Relaxed structures from a DFT study of CH3NC(CH3)(O)NCH3 adsorbed on Ni(111)

They can include metastable forms and reference structures, such as a clean host or a free molecule. Learned potentials proposed many of the starting structures, and made any amorphous part.

A slab (C4H9N2Ni64O, net moment 39.4 μB), relaxed in rev-vdW-DF2 with the first 32 atoms held:
80
Lattice="9.8909 0 0 -4.9455 8.5658 0 0 0 22.5" pbc="T T F"
Ni 0 0 6
Ni 2.473 0 6
Ni 4.946 0 6
Ni 7.418 0 6
Ni -1.236 2.141 6
Ni 1.236 2.141 6
Ni 3.709 2.141 6
Ni 6.182 2.141 6
Ni -2.473 4.283 6
Ni 0 4.283 6
Ni 2.473 4.283 6
Ni 4.946 4.283 6
Ni -3.709 6.424 6
Ni -1.236 6.424 6
Ni 1.236 6.424 6
Ni 3.709 6.424 6
Ni 0 1.428 8.019
Ni 2.473 1.428 8.019
Ni 4.946 1.428 8.019
Ni 7.418 1.428 8.019
Ni -1.236 3.569 8.019
Ni 1.236 3.569 8.019
Ni 3.709 3.569 8.019
Ni 6.182 3.569 8.019
Ni -2.473 5.71 8.019
Ni 0 5.71 8.019
Ni 2.473 5.71 8.019
Ni 4.946 5.71 8.019
Ni -3.709 7.852 8.019
Ni -1.236 7.852 8.019
Ni 1.236 7.852 8.019
Ni 3.709 7.852 8.019
Ni 1.248 0.712 10.012
Ni 3.724 0.71 10.023
Ni 6.196 0.709 10.04
Ni 2.47 2.862 10.011
Ni 4.947 2.858 10.001
Ni -1.243 4.977 10.039
Ni 1.241 5.002 10.015
Ni 3.721 5.001 10.018
Ni -2.465 7.129 10.022
Ni 0.009 7.13 10.024
Ni 4.958 7.13 10.018
Ni 8.657 0.73 10.073
Ni -0.019 2.833 10.064
Ni 7.427 2.841 10.071
Ni 6.212 4.973 10.061
Ni 2.486 7.171 10.062
Ni 1.29 2.13 12.01
Ni 3.666 2.141 11.995
Ni 6.057 2.127 11.981
Ni 0.066 4.301 11.982
Ni 2.486 4.29 12.014
Ni 4.926 4.299 12.014
Ni -3.681 6.4 12.022
Ni -1.226 6.421 12.011
Ni 1.259 6.432 12.024
Ni 3.727 6.411 12.012
Ni -4.871 8.533 11.98
Ni -2.453 8.545 12.021
Ni -0.011 8.526 12.02
Ni 7.422 4.254 12.171
Ni 2.49 8.564 12.172
Ni -1.131 2.124 12.345
N 8.029 0.975 13.741
N -1.855 3.29 13.734
O 5.964 2.131 13.842
H -0.329 4.702 14.143
H 4.6 8.12 14.153
C 7.217 2.134 14.338
C 8.946 0.317 14.683
C -0.939 3.951 14.677
H -0.245 1.026 15.158
H -0.249 3.241 15.164
H -1.515 4.484 15.453
H 3.425 8.364 15.469
C 7.122 2.141 15.862
H 6.549 1.254 16.164
H 6.548 3.03 16.155
H 8.085 2.143 16.385

A slab (C4H9N2Ni64O, net moment 40.2 μB), relaxed in rev-vdW-DF2 with the first 32 atoms held:
80
Lattice="9.8909 0 0 -4.9455 8.5658 0 0 0 22.5" pbc="T T F"
Ni 0 0 6
Ni 2.473 0 6
Ni 4.946 0 6
Ni 7.418 0 6
Ni -1.236 2.141 6
Ni 1.236 2.141 6
Ni 3.709 2.141 6
Ni 6.182 2.141 6
Ni -2.473 4.283 6
Ni 0 4.283 6
Ni 2.473 4.283 6
Ni 4.946 4.283 6
Ni -3.709 6.424 6
Ni -1.236 6.424 6
Ni 1.236 6.424 6
Ni 3.709 6.424 6
Ni 0 1.428 8.019
Ni 2.473 1.428 8.019
Ni 4.946 1.428 8.019
Ni 7.418 1.428 8.019
Ni -1.236 3.569 8.019
Ni 1.236 3.569 8.019
Ni 3.709 3.569 8.019
Ni 6.182 3.569 8.019
Ni -2.473 5.71 8.019
Ni 0 5.71 8.019
Ni 2.473 5.71 8.019
Ni 4.946 5.71 8.019
Ni -3.709 7.852 8.019
Ni -1.236 7.852 8.019
Ni 1.236 7.852 8.019
Ni 3.709 7.852 8.019
Ni 1.24 0.716 10.026
Ni 6.18 0.662 9.962
Ni 8.65 0.716 10.05
Ni 4.929 2.864 9.982
Ni 7.462 2.882 9.962
Ni 1.24 4.994 10.036
Ni -2.466 7.134 10.026
Ni 4.945 7.133 10.026
Ni 3.724 0.716 10.06
Ni 2.494 2.843 10.066
Ni 0.002 2.85 10.062
Ni -1.25 4.993 10.084
Ni 3.73 4.984 10.066
Ni 6.187 4.982 10.06
Ni 2.478 7.138 10.062
Ni -0.004 7.151 10.084
Ni 6.223 2.117 11.714
Ni 1.243 2.142 12.032
Ni 2.472 4.283 12.039
Ni 3.712 6.418 12.032
Ni -3.713 6.453 12.011
Ni -4.927 8.555 12.019
Ni -2.5 8.554 12.011
Ni 3.74 2.15 12.139
Ni -1.197 2.178 12.099
Ni 0.005 4.297 12.05
Ni 4.953 4.251 12.139
Ni -1.244 6.428 12.053
Ni 1.226 6.412 12.05
Ni 2.46 8.513 12.098
Ni 4.928 0.03 12.208
Ni 7.382 4.282 12.209
O 7.182 1.563 13.319
N 4.828 1.471 13.663
N 6.084 3.647 13.663
C 6.104 2.184 14.08
H 3.017 0.679 14.388
H 5.861 5.61 14.389
C 3.93 1.142 14.791
C 5.917 4.588 14.791
H 3.628 2.046 15.349
H 4.982 4.396 15.348
H 4.393 0.423 15.487
C 6.482 1.966 15.539
H 6.769 4.546 15.489
H 6.575 0.886 15.711
H 7.464 2.425 15.711
H 5.759 2.383 16.251

A slab (C4H9N2Ni64O, net moment 40.3 μB), relaxed in rev-vdW-DF2 with the first 32 atoms held:
80
Lattice="9.8909 0 0 -4.9455 8.5658 0 0 0 22.5" pbc="T T F"
Ni 0 0 6
Ni 2.473 0 6
Ni 4.946 0 6
Ni 7.418 0 6
Ni -1.236 2.141 6
Ni 1.236 2.141 6
Ni 3.709 2.141 6
Ni 6.182 2.141 6
Ni -2.473 4.283 6
Ni 0 4.283 6
Ni 2.473 4.283 6
Ni 4.946 4.283 6
Ni -3.709 6.424 6
Ni -1.236 6.424 6
Ni 1.236 6.424 6
Ni 3.709 6.424 6
Ni 0 1.428 8.019
Ni 2.473 1.428 8.019
Ni 4.946 1.428 8.019
Ni 7.418 1.428 8.019
Ni -1.236 3.569 8.019
Ni 1.236 3.569 8.019
Ni 3.709 3.569 8.019
Ni 6.182 3.569 8.019
Ni -2.473 5.71 8.019
Ni 0 5.71 8.019
Ni 2.473 5.71 8.019
Ni 4.946 5.71 8.019
Ni -3.709 7.852 8.019
Ni -1.236 7.852 8.019
Ni 1.236 7.852 8.019
Ni 3.709 7.852 8.019
Ni 3.714 0.704 10.028
Ni 6.184 0.708 10.01
Ni 7.429 2.848 10.015
Ni 0.012 2.851 10.021
Ni 2.469 2.854 10.031
Ni 4.937 2.853 10.007
Ni -1.223 4.996 10.021
Ni 1.251 5.008 10.036
Ni 6.189 4.991 10.011
Ni -2.459 7.139 10.014
Ni 1.21 0.691 10.071
Ni 8.659 0.701 10.055
Ni 3.714 5.017 10.052
Ni 0.03 7.131 10.053
Ni 2.489 7.141 10.063
Ni 4.936 7.133 10.07
Ni 2.487 0 12.018
Ni 4.925 0.019 12.04
Ni 7.368 0.14 12.035
Ni 1.238 2.125 12.036
Ni 3.707 2.135 12.022
Ni -1.205 2.179 12.007
Ni 6.161 2.192 11.981
Ni 2.488 4.226 12.017
Ni 4.984 4.245 12.001
Ni -2.446 4.282 12.016
Ni 0.006 4.275 12.015
Ni -3.634 6.39 11.979
Ni -1.215 6.419 12.012
Ni 1.224 6.436 12.094
Ni 3.819 6.36 12.206
Ni 4.937 8.56 12.221
O 2.413 6.262 13.591
N 4.382 7.47 13.762
N 7.201 0.015 13.874
H -3.493 6.989 14.168
H 6.575 1.957 14.338
C 2.963 7.412 14.301
C 5.421 6.994 14.686
C 7.151 1.136 14.796
H 8.16 1.533 15.037
H 5.224 5.974 15.056
H -4.372 7.679 15.547
H 6.646 0.865 15.74
C 2.841 7.109 15.787
H 3.249 6.113 15.999
H 1.773 7.101 16.041
H 3.354 7.851 16.413

A slab (C4H9N2Ni64O, net moment 40.2 μB), relaxed in rev-vdW-DF2 with the first 32 atoms held:
80
Lattice="9.8909 0 0 -4.9455 8.5658 0 0 0 22.5" pbc="T T F"
Ni 0 0 6
Ni 2.473 0 6
Ni 4.946 0 6
Ni 7.418 0 6
Ni -1.236 2.141 6
Ni 1.236 2.141 6
Ni 3.709 2.141 6
Ni 6.182 2.141 6
Ni -2.473 4.283 6
Ni 0 4.283 6
Ni 2.473 4.283 6
Ni 4.946 4.283 6
Ni -3.709 6.424 6
Ni -1.236 6.424 6
Ni 1.236 6.424 6
Ni 3.709 6.424 6
Ni 0 1.428 8.019
Ni 2.473 1.428 8.019
Ni 4.946 1.428 8.019
Ni 7.418 1.428 8.019
Ni -1.236 3.569 8.019
Ni 1.236 3.569 8.019
Ni 3.709 3.569 8.019
Ni 6.182 3.569 8.019
Ni -2.473 5.71 8.019
Ni 0 5.71 8.019
Ni 2.473 5.71 8.019
Ni 4.946 5.71 8.019
Ni -3.709 7.852 8.019
Ni -1.236 7.852 8.019
Ni 1.236 7.852 8.019
Ni 3.709 7.852 8.019
Ni 1.247 0.711 10.008
Ni 3.721 0.711 10.02
Ni 8.655 0.713 10.046
Ni -0.001 2.853 10.037
Ni 2.478 2.869 10.005
Ni 4.954 2.853 10.003
Ni 3.702 5.008 10.001
Ni -2.467 7.126 10.024
Ni 0 7.133 10.032
Ni 4.95 7.12 10.006
Ni 6.192 0.721 10.064
Ni 7.433 2.849 10.064
Ni -1.255 4.971 10.082
Ni 1.214 5.002 10.051
Ni 6.211 4.973 10.055
Ni 2.468 7.179 10.073
Ni 1.326 2.119 11.987
Ni 3.687 2.136 11.988
Ni 6.091 2.145 12.038
Ni 2.478 4.298 12.008
Ni 4.877 4.328 11.963
Ni -3.703 6.423 12.014
Ni -1.243 6.434 12.025
Ni 3.702 6.436 12.011
Ni 1.246 6.455 12.04
Ni -4.869 8.498 11.966
Ni -2.446 8.548 12.023
Ni -0.01 8.556 12.03
Ni -1.078 2.024 12.069
Ni 0.072 4.304 12.082
Ni 7.407 0.058 12.245
Ni 7.32 4.292 12.314
O -1.146 3.477 13.451
N 6.523 2.982 13.692
N 8.153 1.204 13.767
C 7.82 2.56 14.222
H 4.556 3.56 14.162
H 4.387 8.076 14.186
C 9.065 0.47 14.661
C 5.48 3.265 14.687
H 0.111 1.019 14.865
H 5.249 2.363 15.282
H 5.758 4.088 15.364
H 8.568 0.23 15.618
C 8.059 2.858 15.688
H -0.777 2.69 15.931
H -2.054 3.916 15.876
H 7.435 2.233 16.341

A slab (C4H9N2Ni64O, net moment 40.3 μB), relaxed in rev-vdW-DF2 with the first 32 atoms held:
80
Lattice="9.8909 0 0 -4.9455 8.5658 0 0 0 22.5" pbc="T T F"
Ni 0 0 6
Ni 2.473 0 6
Ni 4.946 0 6
Ni 7.418 0 6
Ni -1.236 2.141 6
Ni 1.236 2.141 6
Ni 3.709 2.141 6
Ni 6.182 2.141 6
Ni -2.473 4.283 6
Ni 0 4.283 6
Ni 2.473 4.283 6
Ni 4.946 4.283 6
Ni -3.709 6.424 6
Ni -1.236 6.424 6
Ni 1.236 6.424 6
Ni 3.709 6.424 6
Ni 0 1.428 8.019
Ni 2.473 1.428 8.019
Ni 4.946 1.428 8.019
Ni 7.418 1.428 8.019
Ni -1.236 3.569 8.019
Ni 1.236 3.569 8.019
Ni 3.709 3.569 8.019
Ni 6.182 3.569 8.019
Ni -2.473 5.71 8.019
Ni 0 5.71 8.019
Ni 2.473 5.71 8.019
Ni 4.946 5.71 8.019
Ni -3.709 7.852 8.019
Ni -1.236 7.852 8.019
Ni 1.236 7.852 8.019
Ni 3.709 7.852 8.019
Ni 3.715 0.704 10.028
Ni 6.186 0.707 10.011
Ni 7.43 2.847 10.016
Ni 0.012 2.85 10.021
Ni 2.47 2.853 10.031
Ni 4.938 2.852 10.007
Ni -1.222 4.995 10.021
Ni 1.252 5.007 10.037
Ni 6.19 4.99 10.011
Ni -2.458 7.138 10.014
Ni 1.211 0.69 10.071
Ni 8.66 0.699 10.056
Ni 3.715 5.015 10.051
Ni 0.031 7.13 10.053
Ni 2.49 7.14 10.063
Ni 4.938 7.133 10.068
Ni 4.925 0.018 12.039
Ni 7.37 0.137 12.04
Ni 1.239 2.124 12.036
Ni 3.709 2.133 12.022
Ni -1.203 2.178 12.008
Ni 6.162 2.189 11.982
Ni 2.49 4.225 12.017
Ni 4.986 4.243 12
Ni -2.444 4.28 12.015
Ni 0.007 4.274 12.015
Ni -3.632 6.388 11.978
Ni -1.213 6.418 12.012
Ni -2.457 8.564 12.018
Ni 1.226 6.436 12.094
Ni 3.822 6.357 12.2
Ni 4.941 8.558 12.221
O 2.419 6.255 13.586
N 4.394 7.458 13.758
N 7.217 0.008 13.88
H -3.482 6.968 14.156
C 2.975 7.401 14.3
H 6.603 1.95 14.353
C 5.434 6.977 14.678
C 7.177 1.126 14.806
H 8.189 1.518 15.043
H 5.235 5.958 15.049
H -4.353 7.662 15.538
H 6.676 0.854 15.752
C 2.857 7.09 15.786
H 3.257 6.09 15.988
H 1.789 7.088 16.044
H 3.377 7.824 16.415
